Relaxed structures: Fm-3m Mg2Sn(110) on Fm-3m K2PdCl6(110)

2 cells of Mg2Sn(110) on 1 of K2PdCl6(110), with [001] along [1-10]; the film is strained by +1.0% and +1.0% in the plane and −0.4% along its normal. The learned potential PET-MAD placed the film on the substrate, for up to three pairs of terminations. DFT then relaxed up to 6 Å on each side of the interface, with the rest of the substrate held and the rest of the film rigid, and the same atoms of each slab alone.

The interface (42 Cl, 14 K, 40 Mg, 7 Pd and 20 Sn atoms), relaxed in r2SCAN+rVV10:
123
Lattice="6.8025 0 0 0 9.6202 0 0 0 60.48" pbc="T T F"
Cl 1.656 9.618 6.815
Cl 5.132 9.614 6.825
Pd 6.799 0.001 8.421
Cl 6.799 2.328 8.431
Cl 6.799 7.295 8.442
K 3.401 2.217 8.606
K 3.4 7.41 8.603
Cl 1.621 0.005 10.101
Cl 5.181 0.003 10.103
Cl 1.77 4.808 10.161
Cl 5.024 4.808 10.154
K 6.802 2.396 11.842
Pd 3.4 4.81 11.825
Cl 3.401 7.13 11.847
K 6.802 7.227 11.842
Cl 3.398 2.49 11.852
Cl 1.76 4.81 13.473
Cl 5.043 4.81 13.473
Cl 1.642 0 13.591
Cl 5.161 0 13.591
Pd 0 0 15.232
Cl 0 2.322 15.232
K 3.401 2.405 15.232
K 3.401 7.215 15.232
Cl 0 7.299 15.232
Cl 1.642 0 16.874
Cl 5.161 0 16.874
Cl 1.76 4.81 16.992
Cl 5.043 4.81 16.992
K 0 2.405 18.634
Cl 3.401 2.488 18.634
Pd 3.401 4.81 18.634
Cl 3.401 7.132 18.634
K 0 7.215 18.634
Cl 1.76 4.81 20.275
Cl 5.043 4.81 20.275
Cl 1.642 0 20.393
Cl 5.161 0 20.393
Pd 0 0 22.035
Cl 0 2.322 22.035
K 3.401 2.405 22.035
K 3.401 7.215 22.035
Cl 0 7.299 22.035
Cl 1.642 0 23.677
Cl 5.161 0 23.677
Cl 1.76 4.81 23.795
Cl 5.043 4.81 23.795
K 6.77 2.418 25.231
K 0.004 7.194 25.232
Cl 3.372 2.5 25.418
Cl 3.436 7.15 25.414
Pd 3.399 4.825 25.486
Cl 1.685 4.868 27.179
Cl 1.533 9.529 27.172
Cl 5.053 4.806 27.278
Cl 5.102 0.129 27.413
K 3.21 2.394 28.413
K 3.368 7.327 28.437
Pd 0.046 0.273 28.901
Cl 1.873 0.201 30.499
Cl 0.929 3.457 30.6
Cl 5.333 0.77 30.694
Cl 0.968 6.637 30.7
Mg 2.559 4.919 31.717
Mg 0.003 8.65 31.773
Mg 6.247 4.857 31.87
Sn 4.456 6.993 32.299
Sn 4.334 2.753 32.496
Mg 3.301 9.549 32.485
Mg 6.261 2.151 34.507
Sn 1.236 4.512 34.495
Mg 6.195 6.884 34.54
Sn 1.078 9.309 34.527
Mg 2.849 6.931 34.605
Mg 2.704 2.045 34.76
Sn 4.585 2.103 36.971
Mg 2.888 4.51 36.971
Mg 6.28 4.509 36.971
Sn 4.585 6.913 36.971
Mg 2.888 9.32 36.971
Mg 6.28 9.319 36.971
Mg 2.879 2.104 39.344
Mg 6.289 2.105 39.344
Sn 1.184 4.508 39.344
Mg 2.879 6.914 39.344
Mg 6.289 6.915 39.344
Sn 1.184 9.319 39.344
Sn 4.585 2.103 41.717
Mg 2.888 4.51 41.717
Mg 6.28 4.509 41.717
Sn 4.585 6.913 41.717
Mg 2.888 9.32 41.717
Mg 6.28 9.319 41.717
Mg 2.879 2.104 44.09
Mg 6.289 2.105 44.09
Sn 1.184 4.508 44.09
Mg 2.879 6.914 44.09
Mg 6.289 6.915 44.09
Sn 1.184 9.319 44.09
Sn 4.585 2.103 46.463
Mg 2.888 4.51 46.463
Mg 6.28 4.509 46.463
Sn 4.585 6.913 46.463
Mg 2.888 9.32 46.463
Mg 6.28 9.319 46.463
Mg 2.879 2.104 48.836
Mg 6.289 2.105 48.836
Sn 1.184 4.508 48.836
Mg 2.879 6.914 48.836
Mg 6.289 6.915 48.836
Sn 1.184 9.319 48.836
Sn 4.582 2.103 51.226
Mg 2.841 4.509 51.248
Mg 6.325 4.508 51.245
Sn 4.582 6.913 51.226
Mg 2.841 9.319 51.248
Mg 6.325 9.318 51.245
Mg 2.718 2.103 53.405
Mg 6.442 2.102 53.41
Mg 2.718 6.913 53.405
Mg 6.442 6.912 53.41
Sn 1.179 4.506 53.696
Sn 1.179 9.316 53.696

The strained slab of Fm-3m Mg2Sn(110) alone (40 Mg and 20 Sn atoms), relaxed in r2SCAN+rVV10:
60
Lattice="6.8025 0 0 0 9.6202 0 0 0 35.84" pbc="T T F"
Sn 4.562 2.131 7.108
Sn 4.562 6.941 7.108
Mg 3.033 4.536 7.394
Mg 6.09 4.536 7.395
Mg 3.033 9.346 7.394
Mg 6.09 9.346 7.395
Mg 2.903 2.131 9.575
Mg 6.222 2.131 9.574
Sn 1.161 4.536 9.57
Mg 2.903 6.941 9.575
Mg 6.222 6.941 9.574
Sn 1.161 9.346 9.57
Sn 4.564 2.132 11.988
Mg 2.866 4.538 11.988
Mg 6.259 4.537 11.988
Sn 4.564 6.942 11.988
Mg 2.866 9.348 11.988
Mg 6.259 9.347 11.988
Mg 2.858 2.132 14.361
Mg 6.268 2.133 14.361
Sn 1.163 4.537 14.36
Mg 2.858 6.942 14.361
Mg 6.268 6.943 14.361
Sn 1.163 9.347 14.36
Sn 4.564 2.132 16.733
Mg 2.866 4.538 16.733
Mg 6.259 4.537 16.734
Sn 4.564 6.942 16.733
Mg 2.866 9.348 16.733
Mg 6.259 9.347 16.734
Mg 2.858 2.132 19.107
Mg 6.268 2.133 19.107
Sn 1.163 4.537 19.106
Mg 2.858 6.942 19.107
Mg 6.268 6.943 19.107
Sn 1.163 9.347 19.106
Sn 4.564 2.132 21.479
Mg 2.866 4.538 21.48
Mg 6.259 4.537 21.48
Sn 4.564 6.942 21.479
Mg 2.866 9.348 21.48
Mg 6.259 9.347 21.48
Mg 2.858 2.132 23.853
Mg 6.268 2.133 23.852
Sn 1.163 4.537 23.852
Mg 2.858 6.942 23.853
Mg 6.268 6.943 23.852
Sn 1.163 9.347 23.852
Sn 4.561 2.131 26.242
Sn 4.561 6.941 26.242
Mg 2.82 4.537 26.264
Mg 6.304 4.537 26.261
Mg 2.82 9.347 26.264
Mg 6.304 9.347 26.261
Mg 2.697 2.131 28.422
Mg 6.42 2.13 28.427
Mg 2.697 6.941 28.422
Mg 6.42 6.94 28.427
Sn 1.158 4.534 28.712
Sn 1.158 9.345 28.712
